Relaxed crystal structures

ErZnAl (P63/mmc), relaxed in r2SCAN:
{"group": "P6_3/mmc", "cell": {"a": 4.412, "c": 7.1}, "sites": [["Er", "2a", 0, 0, 0], ["Zn", "2c", "1/3", "2/3", 0.25], ["Al", "2d", "1/3", "2/3", 0.75]]}

HoPdZn (P-62m), relaxed in r2SCAN:
{"group": "P-62m", "cell": {"a": 7.216, "c": 3.809}, "sites": [["Ho", "3f", 0.4049, 0, 0], ["Pd", "1a", 0, 0, 0], ["Pd", "2d", "1/3", "2/3", 0.5], ["Zn", "3g", 0.7491, 0, 0.5]]}

La5ZnPb3 (P63/mcm), relaxed in r2SCAN:
{"group": "P6_3/mcm", "cell": {"a": 9.834, "c": 6.955}, "sites": [["La", "4d", "1/3", "2/3", 0], ["La", "6g", 0.2696, 0, 0.25], ["Zn", "2b", 0, 0, 0], ["Pb", "6g", 0.6235, 0, 0.25]]}
